Relaxed structures from a DFT study of a vacancy of S in free-standing monolayer MoS2 (2H) under 2% biaxial tension

They can include metastable forms and reference structures, such as a clean host or a free molecule. Learned potentials proposed many of the starting structures, and made any amorphous part.

A slab (Mo36S71, charge +2), relaxed in r2SCAN+rVV10:
107
Lattice="19.4144 0 0 -9.7072 16.8134 0 0 0 19" pbc="T T F"
S 3.305 1.909 7.93
S 16.11 1.909 7.931
S -1.689 4.708 7.931
S 1.688 4.709 7.93
S -8.092 15.798 7.931
S 8.091 15.798 7.931
S 6.5 1.877 7.97
S 9.707 1.873 7.978
S 12.914 1.877 7.97
S 4.89 4.691 7.987
S 8.1 4.679 7.986
S 11.314 4.679 7.986
S 14.524 4.691 7.988
S -3.259 7.492 7.97
S 0 7.461 7.968
S 3.258 7.492 7.97
S 6.484 7.477 7.986
S 9.707 7.472 7.992
S 12.929 7.477 7.986
S -4.859 10.271 7.978
S -1.621 10.272 7.969
S 1.62 10.272 7.969
S 4.858 10.272 7.978
S 8.091 10.26 7.986
S 11.323 10.26 7.987
S -6.466 13.047 7.97
S 6.465 13.047 7.971
S 9.707 13.035 7.988
S -3.239 13.075 7.969
S -0.001 13.077 7.97
S 3.238 13.075 7.969
S -4.864 15.884 7.968
S -1.619 15.882 7.969
S 1.618 15.882 7.969
S 4.863 15.884 7.969
S -0.001 1.868 8.447
Mo 3.199 0.021 9.475
Mo 6.472 0.009 9.504
Mo 9.707 0.001 9.51
Mo 12.942 0.009 9.505
Mo 16.215 0.02 9.475
Mo 4.894 2.807 9.517
Mo 8.099 2.807 9.521
Mo 11.315 2.807 9.521
Mo 14.52 2.807 9.517
Mo 1.771 2.89 9.465
Mo 17.643 2.89 9.467
Mo 0 5.562 9.474
Mo 3.26 5.636 9.517
Mo 6.491 5.615 9.527
Mo 9.707 5.607 9.53
Mo 12.923 5.615 9.528
Mo 16.154 5.636 9.517
Mo -1.627 8.402 9.504
Mo 1.626 8.402 9.504
Mo 4.863 8.412 9.521
Mo 8.092 8.405 9.53
Mo 11.322 8.405 9.53
Mo 14.551 8.412 9.521
Mo -3.237 11.208 9.51
Mo -0.001 11.204 9.505
Mo 3.236 11.208 9.51
Mo 6.471 11.197 9.521
Mo 9.707 11.185 9.528
Mo 12.943 11.197 9.521
Mo -4.862 14.005 9.504
Mo -1.622 14.013 9.505
Mo 1.621 14.013 9.505
Mo 4.861 14.005 9.505
Mo 8.074 13.973 9.518
Mo 11.34 13.973 9.517
Mo 9.707 16.636 9.467
S 3.245 1.881 11.032
S 16.168 1.881 11.033
S -1.634 4.672 11.033
S 1.634 4.671 11.031
S 0 7.437 11.019
S -1.616 10.269 11.044
S 1.614 10.269 11.044
S -3.239 13.081 11.044
S -0.001 13.077 11.04
S 3.238 13.081 11.044
S -8.096 15.864 11.032
S -4.884 15.896 11.019
S -1.624 15.879 11.044
S 1.623 15.879 11.044
S 4.883 15.896 11.02
S 8.096 15.864 11.033
S 6.492 1.864 11.056
S 9.707 1.862 11.058
S 12.921 1.864 11.056
S 4.875 4.683 11.053
S 8.098 4.671 11.068
S 11.316 4.671 11.068
S 14.539 4.683 11.054
S -3.244 7.492 11.056
S 3.243 7.492 11.056
S 6.476 7.479 11.068
S 9.707 7.472 11.07
S 12.937 7.479 11.068
S -4.849 10.277 11.058
S 4.848 10.277 11.058
S 8.085 10.266 11.068
S 11.328 10.266 11.068
S -6.458 13.06 11.056
S 6.457 13.06 11.056
S 9.707 13.051 11.054

A slab (Mo36S71, charge +2, net moment 2 μB), relaxed in r2SCAN+rVV10:
107
Lattice="19.4144 0 0 -9.7072 16.8134 0 0 0 19" pbc="T T F"
S 3.251 1.9 7.932
S 16.162 1.9 7.932
S -1.654 4.667 7.933
S 1.654 4.667 7.933
S -8.11 15.848 7.933
S 8.11 15.849 7.932
S 6.476 1.878 7.977
S 9.707 1.875 7.985
S 12.937 1.878 7.977
S 4.868 4.678 7.985
S 8.093 4.675 7.992
S 11.32 4.676 7.992
S 14.546 4.678 7.985
S -3.248 7.471 7.977
S -0.001 7.459 7.967
S 3.247 7.471 7.977
S 6.478 7.473 7.992
S 9.706 7.472 7.998
S 12.935 7.473 7.992
S -4.86 10.27 7.985
S -1.622 10.269 7.975
S 1.621 10.269 7.975
S 4.859 10.271 7.985
S 8.091 10.268 7.992
S 11.321 10.268 7.992
S -6.479 13.067 7.977
S -3.243 13.076 7.975
S -0.001 13.076 7.975
S 3.241 13.076 7.975
S 6.477 13.067 7.977
S 9.706 13.059 7.985
S -4.864 15.885 7.966
S -1.621 15.884 7.975
S 1.62 15.884 7.975
S 4.864 15.885 7.967
S 0 1.867 8.065
Mo 3.198 0.021 9.472
Mo 6.463 0.007 9.505
Mo 9.707 0.002 9.512
Mo 12.951 0.007 9.506
Mo 16.216 0.021 9.472
Mo 1.656 2.823 9.457
Mo 4.855 2.805 9.513
Mo 8.089 2.804 9.522
Mo 11.325 2.805 9.522
Mo 14.558 2.805 9.513
Mo 17.758 2.823 9.456
Mo 0 5.56 9.472
Mo 3.239 5.604 9.513
Mo 6.476 5.606 9.528
Mo 9.707 5.605 9.532
Mo 12.938 5.607 9.528
Mo 16.174 5.604 9.513
Mo -1.621 8.394 9.505
Mo 1.62 8.394 9.505
Mo 4.855 8.404 9.522
Mo 8.089 8.406 9.532
Mo 11.324 8.406 9.532
Mo 14.558 8.404 9.522
Mo -3.239 11.207 9.512
Mo -0.001 11.203 9.507
Mo 3.237 11.207 9.512
Mo 6.473 11.207 9.522
Mo 9.706 11.203 9.528
Mo 12.94 11.207 9.522
Mo -4.866 14.014 9.505
Mo -1.623 14.013 9.507
Mo 1.622 14.013 9.507
Mo 4.864 14.014 9.506
Mo 8.09 14.007 9.513
Mo 11.323 14.007 9.513
Mo 9.707 16.77 9.456
S 3.191 1.873 11.016
S 6.466 1.865 11.049
S 12.948 1.865 11.049
S 16.222 1.873 11.016
S -1.601 4.628 11.015
S 1.6 4.628 11.016
S 0 7.432 11.022
S -3.231 7.469 11.049
S 3.23 7.469 11.049
S -1.616 10.265 11.041
S 1.615 10.265 11.041
S -6.473 13.082 11.049
S -3.243 13.083 11.04
S -0.001 13.076 11.038
S 3.241 13.083 11.041
S 6.471 13.083 11.049
S -8.117 15.915 11.015
S -4.888 15.898 11.022
S -1.627 15.881 11.041
S 1.626 15.881 11.041
S 4.888 15.899 11.022
S 8.116 15.915 11.016
S 9.707 1.864 11.054
S 4.852 4.669 11.052
S 8.089 4.667 11.064
S 11.325 4.667 11.064
S 14.561 4.669 11.052
S 6.468 7.473 11.064
S 9.706 7.472 11.068
S 12.944 7.473 11.064
S -4.851 10.276 11.053
S 4.85 10.276 11.054
S 8.086 10.276 11.064
S 11.327 10.276 11.064
S 9.706 13.077 11.052

A slab (Mo36S71), relaxed in r2SCAN+rVV10:
107
Lattice="19.4144 0 0 -9.7072 16.8134 0 0 0 19" pbc="T T F"
S 0 1.868 7.929
S 3.223 1.89 7.948
S 16.193 1.89 7.946
S -1.631 4.647 7.945
S 1.63 4.646 7.947
S -8.115 15.88 7.948
S 8.117 15.88 7.947
S 6.465 1.874 7.99
S 9.707 1.871 7.996
S 12.949 1.873 7.989
S 4.853 4.669 7.992
S 8.088 4.67 7.999
S 11.326 4.67 7.998
S 14.56 4.67 7.99
S -3.239 7.465 7.988
S 0 7.466 7.977
S 3.238 7.463 7.99
S 6.471 7.471 7.999
S 9.707 7.472 8
S 12.942 7.471 7.997
S -4.857 10.273 7.995
S -1.62 10.271 7.989
S 1.62 10.271 7.989
S 4.857 10.272 7.996
S 8.09 10.275 7.999
S 11.324 10.275 7.998
S -6.48 13.079 7.989
S -3.24 13.076 7.989
S 0 13.076 7.989
S 3.24 13.076 7.989
S 6.48 13.079 7.989
S 9.707 13.077 7.991
S -4.859 15.882 7.978
S -1.619 15.882 7.989
S 1.62 15.882 7.989
S 4.86 15.882 7.977
Mo 0.001 0.046 9.458
Mo 3.204 0.018 9.486
Mo 6.462 0.004 9.52
Mo 9.708 0 9.526
Mo 12.953 0.004 9.519
Mo 16.212 0.019 9.484
Mo -1.58 2.78 9.457
Mo 1.579 2.778 9.458
Mo 4.835 2.802 9.52
Mo 8.084 2.801 9.532
Mo 11.331 2.801 9.53
Mo 14.58 2.803 9.517
Mo -3.228 5.588 9.517
Mo -0.001 5.566 9.484
Mo 3.226 5.587 9.52
Mo 6.467 5.601 9.534
Mo 9.707 5.603 9.535
Mo 12.947 5.601 9.532
Mo -4.851 8.402 9.53
Mo -1.617 8.395 9.519
Mo 1.617 8.395 9.52
Mo 4.85 8.401 9.531
Mo 8.088 8.407 9.536
Mo 11.326 8.407 9.535
Mo -6.474 11.214 9.531
Mo -3.237 11.207 9.526
Mo 0 11.205 9.523
Mo 3.237 11.208 9.526
Mo 6.474 11.214 9.531
Mo 9.707 11.214 9.533
Mo -8.1 14.027 9.519
Mo -4.863 14.016 9.52
Mo -1.621 14.012 9.524
Mo 1.621 14.012 9.523
Mo 4.863 14.017 9.519
Mo 8.1 14.028 9.519
S 3.154 1.863 11.025
S 16.26 1.863 11.023
S -1.575 4.602 11.022
S 1.572 4.6 11.023
S 0 7.436 11.038
S -4.884 15.896 11.04
S 4.886 15.897 11.039
S -8.126 15.952 11.024
S 8.127 15.954 11.024
S 6.452 1.866 11.06
S 9.708 1.865 11.065
S 12.964 1.866 11.059
S 4.84 4.662 11.063
S 8.086 4.666 11.07
S 11.33 4.666 11.068
S 14.575 4.662 11.06
S -3.225 7.456 11.058
S 3.224 7.456 11.06
S 6.466 7.47 11.07
S 9.707 7.472 11.071
S 12.948 7.47 11.068
S -4.852 10.275 11.064
S -1.616 10.266 11.057
S 1.616 10.266 11.057
S 4.852 10.275 11.065
S 8.088 10.28 11.07
S 11.326 10.28 11.069
S -6.48 13.095 11.06
S -3.242 13.082 11.057
S 0 13.076 11.057
S 3.242 13.082 11.057
S 6.48 13.095 11.06
S 9.707 13.093 11.063
S -1.625 15.881 11.058
S 1.627 15.881 11.057

A slab (Mo36S71, net moment 2 μB), relaxed in r2SCAN+rVV10:
107
Lattice="19.4144 0 0 -9.7072 16.8134 0 0 0 19" pbc="T T F"
S 3.283 1.873 7.92
S 16.127 1.868 7.917
S -1.635 4.703 7.936
S 1.637 4.696 7.941
S 6.488 1.868 7.98
S 9.707 1.868 7.991
S 12.925 1.867 7.979
S 4.867 4.676 7.988
S 8.094 4.674 7.997
S 11.32 4.674 7.996
S 14.547 4.677 7.984
S -3.244 7.483 7.987
S 0.001 7.474 7.988
S 3.244 7.481 7.991
S 6.476 7.477 8.003
S 9.707 7.476 8.007
S 12.937 7.478 8.001
S -4.858 10.277 8.002
S -1.619 10.275 7.995
S 1.62 10.275 7.996
S 4.859 10.276 8.005
S 8.092 10.275 8.011
S 11.322 10.276 8.009
S -6.479 13.073 7.999
S -3.238 13.074 7.992
S 0 13.074 7.993
S 3.239 13.074 7.994
S 6.479 13.073 8
S 9.707 13.07 8.01
S -8.111 15.857 7.957
S -4.854 15.874 7.979
S -1.616 15.876 7.986
S 1.616 15.876 7.987
S 4.854 15.873 7.981
S 8.111 15.858 7.96
S -0.001 1.876 8.058
Mo 1.704 2.804 9.43
Mo 17.706 2.813 9.421
Mo 3.217 0.014 9.489
Mo 6.471 0.002 9.517
Mo 12.943 0.002 9.517
Mo 16.197 0.013 9.491
Mo 4.865 2.793 9.511
Mo 8.092 2.8 9.528
Mo 11.322 2.801 9.527
Mo 14.549 2.794 9.507
Mo -3.238 5.608 9.51
Mo 0.001 5.585 9.501
Mo 3.238 5.606 9.514
Mo 6.476 5.604 9.533
Mo 9.707 5.604 9.538
Mo 12.939 5.605 9.53
Mo -4.855 8.407 9.535
Mo -1.619 8.403 9.526
Mo 1.62 8.404 9.527
Mo 4.854 8.406 9.538
Mo 8.089 8.408 9.545
Mo 11.325 8.408 9.544
Mo -6.473 11.212 9.541
Mo -3.236 11.209 9.533
Mo 0 11.207 9.531
Mo 3.236 11.209 9.535
Mo 6.473 11.211 9.543
Mo 9.707 11.209 9.549
Mo -8.09 14.016 9.537
Mo -4.857 14.012 9.525
Mo -1.619 14.011 9.526
Mo 1.619 14.011 9.527
Mo 4.858 14.012 9.527
Mo 8.091 14.016 9.538
Mo 0 16.811 9.524
Mo 9.713 16.796 9.484
S 3.209 1.865 11.033
S 16.205 1.869 11.029
S -1.61 4.615 11.014
S 1.608 4.612 11.016
S 14.566 4.662 11.048
S 0 7.448 11.05
S -8.107 15.93 11.038
S -4.875 15.894 11.041
S 4.874 15.894 11.042
S 8.112 15.93 11.037
S 6.469 1.864 11.058
S 9.708 1.863 11.063
S 12.945 1.865 11.056
S 4.849 4.662 11.052
S 8.089 4.665 11.07
S 11.327 4.666 11.069
S -3.231 7.463 11.062
S 3.231 7.463 11.065
S 6.469 7.468 11.076
S 9.708 7.47 11.079
S 12.946 7.468 11.073
S -4.85 10.275 11.073
S -1.617 10.269 11.066
S 1.616 10.27 11.068
S 4.851 10.275 11.075
S 8.087 10.276 11.083
S 11.328 10.276 11.082
S -6.469 13.086 11.071
S -3.238 13.082 11.064
S 0 13.079 11.063
S 3.238 13.083 11.066
S 6.469 13.087 11.073
S 9.707 13.085 11.077
S -1.623 15.881 11.059
S 1.622 15.881 11.059

A slab (Mo36S71, charge +1, net moment 1 μB), relaxed in r2SCAN+rVV10:
107
Lattice="19.4144 0 0 -9.7072 16.8134 0 0 0 19" pbc="T T F"
S 0.001 1.868 7.929
S 3.223 1.891 7.944
S 16.192 1.891 7.941
S -1.632 4.648 7.941
S 1.632 4.647 7.943
S -8.115 15.879 7.943
S 8.117 15.879 7.942
S 6.466 1.875 7.989
S 9.707 1.872 7.995
S 12.948 1.875 7.987
S 4.855 4.671 7.991
S 8.089 4.672 8
S 11.325 4.672 7.999
S 14.559 4.671 7.988
S -3.239 7.465 7.987
S 0 7.465 7.974
S 3.239 7.464 7.988
S 6.473 7.471 8
S 9.707 7.472 8.004
S 12.941 7.471 7.999
S -4.858 10.272 7.994
S -1.62 10.271 7.985
S 1.62 10.271 7.985
S 4.858 10.272 7.995
S 8.091 10.274 8
S 11.323 10.274 7.999
S -6.48 13.078 7.989
S -3.24 13.077 7.985
S 0 13.077 7.984
S 3.24 13.076 7.985
S 6.481 13.078 7.988
S 9.708 13.075 7.99
S -4.86 15.883 7.975
S -1.62 15.883 7.986
S 1.619 15.882 7.985
S 4.861 15.883 7.973
Mo 0 0.041 9.456
Mo 3.203 0.019 9.482
Mo 6.462 0.004 9.516
Mo 9.707 0 9.522
Mo 12.953 0.004 9.514
Mo 16.212 0.019 9.48
Mo -1.582 2.782 9.454
Mo 1.582 2.781 9.456
Mo 4.835 2.801 9.517
Mo 8.084 2.801 9.53
Mo 11.33 2.801 9.528
Mo 14.579 2.801 9.514
Mo -3.226 5.589 9.514
Mo 0 5.566 9.48
Mo 3.226 5.588 9.517
Mo 6.467 5.601 9.534
Mo 9.707 5.603 9.537
Mo 12.948 5.601 9.531
Mo -4.851 8.402 9.528
Mo -1.617 8.396 9.514
Mo 1.617 8.396 9.515
Mo 4.851 8.402 9.53
Mo 8.088 8.407 9.537
Mo 11.326 8.407 9.536
Mo -6.474 11.213 9.529
Mo -3.237 11.208 9.521
Mo 0 11.205 9.517
Mo 3.237 11.208 9.522
Mo 6.474 11.213 9.529
Mo 9.707 11.214 9.533
Mo -8.098 14.027 9.517
Mo -4.862 14.017 9.515
Mo -1.62 14.012 9.518
Mo 1.621 14.012 9.517
Mo 4.862 14.017 9.514
Mo 8.098 14.027 9.516
S 3.154 1.863 11.017
S 16.26 1.863 11.015
S -1.574 4.602 11.015
S 1.572 4.602 11.016
S 0 7.438 11.034
S -4.883 15.896 11.035
S 4.884 15.897 11.033
S -8.126 15.952 11.017
S 8.125 15.952 11.016
S 6.453 1.864 11.055
S 9.708 1.864 11.061
S 12.963 1.864 11.052
S 4.838 4.662 11.057
S 8.085 4.666 11.068
S 11.33 4.665 11.067
S 14.576 4.661 11.054
S -3.223 7.457 11.052
S 3.223 7.458 11.054
S 6.465 7.471 11.068
S 9.707 7.472 11.071
S 12.949 7.47 11.067
S -4.85 10.276 11.06
S -1.615 10.267 11.051
S 1.615 10.267 11.051
S 4.85 10.277 11.061
S 8.088 10.281 11.068
S 11.327 10.28 11.067
S -6.478 13.095 11.054
S -3.24 13.082 11.052
S 0 13.077 11.05
S 3.241 13.083 11.051
S 6.478 13.096 11.053
S 9.707 13.094 11.057
S -1.625 15.88 11.052
S 1.626 15.88 11.051

A slab (Mo36S71, charge +1, net moment 3 μB), relaxed in r2SCAN+rVV10:
107
Lattice="19.4144 0 0 -9.7072 16.8134 0 0 0 19" pbc="T T F"
S 3.298 1.867 7.918
S 16.116 1.866 7.917
S -1.637 4.706 7.935
S 1.638 4.706 7.936
S 6.496 1.866 7.98
S 9.707 1.867 7.991
S 12.918 1.866 7.979
S 4.872 4.678 7.985
S 8.096 4.674 7.997
S 11.318 4.674 7.997
S 14.543 4.678 7.984
S -3.247 7.487 7.988
S 0 7.484 7.986
S 3.246 7.487 7.988
S 6.479 7.478 8.003
S 9.707 7.477 8.009
S 12.935 7.479 8.003
S -4.86 10.278 8.004
S -1.621 10.279 7.996
S 1.621 10.28 7.996
S 4.86 10.278 8.005
S 8.093 10.275 8.012
S 11.321 10.275 8.012
S -6.478 13.07 8.001
S -3.238 13.073 7.995
S 0 13.074 7.995
S 3.238 13.073 7.995
S 6.478 13.07 8
S 9.707 13.066 8.011
S -8.109 15.851 7.958
S -4.85 15.869 7.98
S -1.615 15.874 7.988
S 1.614 15.874 7.987
S 4.85 15.87 7.979
S 8.109 15.85 7.957
S 0.001 1.874 8.08
Mo 1.717 2.808 9.413
Mo 17.697 2.807 9.412
Mo 3.22 0.011 9.486
Mo 6.474 0 9.517
Mo 12.94 0 9.516
Mo 16.194 0.011 9.485
Mo 4.873 2.794 9.506
Mo 8.094 2.801 9.528
Mo 11.32 2.801 9.527
Mo 14.542 2.794 9.504
Mo -3.237 5.608 9.507
Mo 0 5.592 9.492
Mo 3.237 5.609 9.508
Mo 6.477 5.605 9.53
Mo 9.707 5.605 9.538
Mo 12.937 5.605 9.529
Mo -1.622 8.406 9.524
Mo 1.622 8.407 9.524
Mo 4.856 8.408 9.536
Mo 8.09 8.408 9.545
Mo 11.324 8.408 9.545
Mo 14.558 8.408 9.536
Mo -6.474 11.21 9.543
Mo -3.236 11.21 9.535
Mo 0 11.209 9.531
Mo 3.236 11.21 9.535
Mo 6.474 11.21 9.544
Mo -8.09 14.013 9.538
Mo -4.857 14.01 9.526
Mo -1.619 14.01 9.527
Mo 1.619 14.011 9.527
Mo 4.857 14.01 9.526
Mo 8.089 14.013 9.538
Mo 0 16.811 9.525
Mo 9.707 16.789 9.481
Mo 9.707 11.208 9.55
S 3.214 1.866 11.023
S 16.2 1.866 11.022
S -1.609 4.614 11.003
S 1.609 4.614 11.004
S 4.85 4.662 11.045
S 14.565 4.662 11.044
S 0 7.451 11.041
S -8.109 15.929 11.032
S -4.873 15.893 11.039
S 4.873 15.893 11.038
S 8.108 15.929 11.032
S 6.472 1.863 11.055
S 9.707 1.863 11.063
S 12.942 1.863 11.054
S 8.089 4.666 11.069
S 11.326 4.666 11.068
S -3.232 7.463 11.058
S 3.232 7.464 11.059
S 6.469 7.468 11.073
S 9.707 7.47 11.079
S 12.945 7.468 11.073
S -4.851 10.275 11.073
S -1.617 10.271 11.065
S 1.617 10.271 11.065
S 4.851 10.275 11.073
S 8.087 10.275 11.083
S 11.328 10.274 11.083
S -6.469 13.085 11.071
S -3.237 13.082 11.065
S 0 13.079 11.063
S 3.237 13.082 11.065
S 6.468 13.085 11.071
S 9.707 13.083 11.075
S -1.622 15.88 11.059
S 1.622 15.88 11.058

A slab (Mo36S71), relaxed in HSE06:
107
Lattice="19.28 0 0 -9.64 16.697 0 0 0 19" pbc="T T F"
S 0 1.855 7.929
S 3.199 1.881 7.952
S 6.422 1.863 7.998
S 9.64 1.861 8.006
S 12.858 1.863 7.998
S 16.081 1.881 7.952
S -1.622 4.613 7.952
S 1.622 4.612 7.952
S 4.822 4.639 8
S 8.033 4.64 8.012
S 11.246 4.64 8.012
S 14.457 4.64 8
S -3.218 7.413 7.998
S 0 7.415 7.983
S 3.218 7.413 7.998
S 6.429 7.42 8.012
S 9.64 7.421 8.016
S 12.851 7.42 8.012
S -4.825 10.201 8.006
S -1.609 10.201 7.996
S 1.61 10.201 7.996
S 4.825 10.201 8.006
S 8.035 10.202 8.012
S 11.245 10.203 8.012
S -6.436 12.987 7.998
S -3.218 12.986 7.996
S 0 12.987 7.996
S 3.218 12.986 7.996
S 6.436 12.987 7.998
S 9.64 12.984 8
S -8.063 15.769 7.953
S -4.825 15.773 7.983
S -1.608 15.773 7.996
S 1.608 15.773 7.996
S 4.826 15.772 7.983
S 8.064 15.769 7.952
Mo 0.001 0.048 9.454
Mo 3.18 0.019 9.482
Mo 6.416 0.005 9.518
Mo 9.64 0.001 9.527
Mo 12.864 0.005 9.518
Mo 16.101 0.019 9.481
Mo -1.565 2.759 9.453
Mo 1.565 2.758 9.454
Mo 4.8 2.784 9.518
Mo 8.027 2.783 9.534
Mo 11.253 2.783 9.534
Mo 14.48 2.784 9.518
Mo -3.205 5.548 9.518
Mo 0 5.527 9.481
Mo 3.205 5.548 9.518
Mo 6.422 5.563 9.538
Mo 9.64 5.565 9.543
Mo 12.857 5.563 9.538
Mo -4.817 8.344 9.534
Mo -1.606 8.337 9.518
Mo 1.606 8.337 9.518
Mo 4.817 8.343 9.534
Mo 8.032 8.349 9.543
Mo 11.247 8.349 9.543
Mo -6.43 11.137 9.534
Mo -3.215 11.131 9.527
Mo 0 11.128 9.522
Mo 3.215 11.131 9.527
Mo 6.43 11.137 9.534
Mo 9.64 11.137 9.538
Mo -8.044 13.93 9.518
Mo -4.83 13.921 9.518
Mo -1.61 13.916 9.522
Mo 1.61 13.916 9.522
Mo 4.83 13.92 9.518
Mo 8.045 13.93 9.518
S 3.13 1.85 11.014
S 16.15 1.85 11.013
S -1.561 4.569 11.013
S 1.561 4.568 11.013
S 0 7.383 11.028
S -1.604 10.195 11.049
S 1.605 10.195 11.048
S -3.22 12.993 11.049
S 0 12.987 11.048
S 3.22 12.993 11.048
S -8.07 15.844 11.013
S -4.853 15.788 11.028
S -1.615 15.772 11.049
S 1.616 15.772 11.048
S 4.853 15.788 11.028
S 8.071 15.844 11.013
S 6.404 1.853 11.052
S 9.64 1.852 11.059
S 12.876 1.853 11.052
S 4.804 4.629 11.056
S 8.028 4.633 11.067
S 11.252 4.634 11.067
S 14.476 4.629 11.055
S -3.2 7.403 11.052
S 3.2 7.403 11.052
S 6.42 7.419 11.067
S 9.64 7.421 11.071
S 12.86 7.419 11.067
S -4.818 10.205 11.059
S 4.818 10.205 11.059
S 8.032 10.211 11.067
S 11.248 10.211 11.067
S -6.436 13.007 11.052
S 6.436 13.007 11.052
S 9.64 13.005 11.056

A slab (Mo36S71, charge -1, net moment 1 μB), relaxed in r2SCAN+rVV10:
107
Lattice="19.4144 0 0 -9.7072 16.8134 0 0 0 19" pbc="T T F"
S 0 1.881 7.925
S 3.266 1.865 7.92
S 16.148 1.865 7.919
S -1.622 4.683 7.937
S 1.622 4.683 7.937
S -8.105 15.881 7.949
S 8.106 15.881 7.949
S 6.482 1.866 7.985
S 9.707 1.867 7.998
S 12.932 1.866 7.984
S 4.859 4.672 7.987
S 8.091 4.672 8.003
S 11.323 4.672 8.002
S 14.556 4.672 7.986
S -3.239 7.476 7.993
S 0 7.477 7.986
S 3.239 7.476 7.993
S 6.473 7.477 8.007
S 9.707 7.477 8.012
S 12.941 7.477 8.007
S -4.857 10.277 8.008
S -1.619 10.275 8
S 1.619 10.275 8
S 4.857 10.277 8.008
S 8.091 10.28 8.012
S 11.323 10.28 8.012
S -6.478 13.08 7.999
S -3.235 13.073 7.998
S 0 13.073 7.999
S 3.235 13.072 7.997
S 6.478 13.08 7.998
S 9.707 13.082 8.002
S -4.846 15.871 7.978
S -1.614 15.875 7.993
S 1.614 15.874 7.992
S 4.846 15.871 7.977
Mo 1.645 2.77 9.411
Mo 17.769 2.77 9.41
Mo 3.223 0.011 9.486
Mo 6.471 -0.001 9.521
Mo 12.943 -0.001 9.52
Mo 16.192 0.011 9.485
Mo 0 0.053 9.456
Mo 4.849 2.792 9.507
Mo 8.088 2.799 9.533
Mo 11.326 2.799 9.532
Mo 14.565 2.792 9.506
Mo -3.228 5.592 9.509
Mo 0 5.585 9.495
Mo 3.228 5.593 9.51
Mo 6.469 5.601 9.534
Mo 9.707 5.604 9.542
Mo 12.946 5.601 9.533
Mo -4.85 8.405 9.539
Mo -1.616 8.402 9.528
Mo 1.616 8.402 9.528
Mo 4.85 8.405 9.539
Mo 8.088 8.41 9.547
Mo 11.326 8.41 9.547
Mo -6.473 11.218 9.543
Mo -3.235 11.209 9.538
Mo 0 11.207 9.536
Mo 3.235 11.209 9.538
Mo 6.473 11.218 9.543
Mo 9.707 11.22 9.545
Mo -8.096 14.034 9.524
Mo -4.856 14.014 9.527
Mo -1.618 14.01 9.532
Mo 1.618 14.01 9.532
Mo 4.856 14.014 9.526
Mo 8.096 14.034 9.524
Mo 0 16.81 9.531
S 3.176 1.857 11.02
S 16.238 1.857 11.019
S -1.588 4.586 11.004
S 1.587 4.587 11.005
S -4.874 15.893 11.043
S 4.874 15.893 11.042
S -8.122 15.966 11.027
S 8.121 15.966 11.026
S 6.456 1.864 11.058
S 9.707 1.864 11.068
S 12.959 1.864 11.057
S 4.836 4.655 11.051
S 8.084 4.665 11.072
S 11.331 4.665 11.072
S 14.578 4.655 11.05
S 0 7.444 11.05
S -3.224 7.452 11.062
S 3.224 7.452 11.063
S 6.465 7.467 11.076
S 9.707 7.472 11.081
S 12.949 7.467 11.075
S -4.852 10.276 11.076
S -1.616 10.267 11.07
S 1.616 10.267 11.07
S 4.852 10.276 11.075
S 8.088 10.284 11.081
S 11.326 10.284 11.081
S -6.479 13.102 11.068
S -3.239 13.082 11.068
S 0 13.077 11.069
S 3.239 13.082 11.068
S 6.479 13.102 11.068
S 9.707 13.107 11.069
S -1.623 15.88 11.064
S 1.623 15.88 11.064

A slab (Mo36S71, charge -1, net moment 3 μB), relaxed in r2SCAN+rVV10:
107
Lattice="19.4144 0 0 -9.7072 16.8134 0 0 0 19" pbc="T T F"
S 3.289 1.857 7.925
S 16.127 1.858 7.925
S -1.635 4.722 7.925
S 1.634 4.721 7.926
S -8.054 15.839 7.926
S 8.053 15.839 7.925
S 6.49 1.864 7.987
S 9.707 1.865 8.001
S 12.925 1.864 7.987
S 4.863 4.675 7.989
S 8.093 4.67 8.002
S 11.321 4.671 8.001
S 14.551 4.676 7.988
S -3.242 7.49 7.987
S 0 7.489 7.984
S 3.241 7.489 7.988
S 6.473 7.475 8.002
S 9.707 7.473 8.006
S 12.941 7.476 8.001
S -4.852 10.276 8.001
S -1.618 10.282 7.997
S 1.616 10.282 7.997
S 4.851 10.275 8.001
S 8.087 10.272 8.001
S 11.326 10.272 8.001
S -6.459 13.063 7.987
S -3.229 13.074 7.996
S -0.001 13.076 8
S 3.228 13.073 7.996
S 6.458 13.063 7.987
S 9.707 13.066 7.988
S -4.839 15.87 7.984
S -1.612 15.874 7.996
S 1.611 15.874 7.996
S 4.838 15.87 7.983
S 0 1.867 8.056
Mo 1.697 2.846 9.411
Mo 17.719 2.848 9.41
Mo 9.706 16.722 9.411
Mo 3.235 0 9.496
Mo 16.179 0 9.495
Mo 4.862 2.791 9.51
Mo 8.091 2.799 9.535
Mo 11.324 2.8 9.534
Mo 14.553 2.792 9.509
Mo -3.232 5.617 9.509
Mo 0 5.603 9.496
Mo 3.231 5.616 9.51
Mo 6.472 5.604 9.532
Mo 9.707 5.603 9.54
Mo 12.942 5.605 9.532
Mo -4.853 8.409 9.535
Mo -1.619 8.412 9.526
Mo 1.618 8.412 9.526
Mo 4.852 8.409 9.535
Mo 8.088 8.407 9.54
Mo 11.326 8.407 9.539
Mo -6.469 11.209 9.535
Mo -3.233 11.21 9.536
Mo -0.001 11.21 9.535
Mo 3.232 11.21 9.536
Mo 6.468 11.209 9.535
Mo 9.707 11.208 9.532
Mo -8.077 14.009 9.509
Mo -4.849 14.007 9.526
Mo -1.617 14.01 9.535
Mo 1.616 14.01 9.535
Mo 4.848 14.007 9.525
Mo 8.075 14.009 9.509
Mo -3.23 16.811 9.525
Mo 0 16.809 9.536
Mo 3.23 16.811 9.525
S 3.194 1.872 11.02
S 16.221 1.873 11.018
S -1.601 4.632 11.019
S 1.6 4.631 11.019
S 4.84 4.662 11.047
S 14.574 4.663 11.047
S 0 7.459 11.048
S 9.707 13.093 11.047
S -8.115 15.913 11.019
S -4.865 15.886 11.047
S 4.864 15.885 11.047
S 8.112 15.913 11.019
S 6.465 1.864 11.063
S 9.708 1.865 11.072
S 12.95 1.864 11.062
S 8.085 4.668 11.072
S 11.329 4.668 11.072
S -3.23 7.468 11.062
S 3.228 7.468 11.063
S 6.467 7.47 11.072
S 9.707 7.473 11.075
S 12.947 7.47 11.072
S -4.851 10.276 11.072
S -1.617 10.272 11.07
S 1.616 10.272 11.07
S 4.85 10.276 11.072
S 8.089 10.28 11.072
S 11.325 10.28 11.072
S -6.472 13.085 11.062
S -3.237 13.079 11.07
S 0 13.077 11.072
S 3.236 13.079 11.07
S 6.471 13.085 11.062
S -1.621 15.878 11.07
S 1.62 15.878 11.07
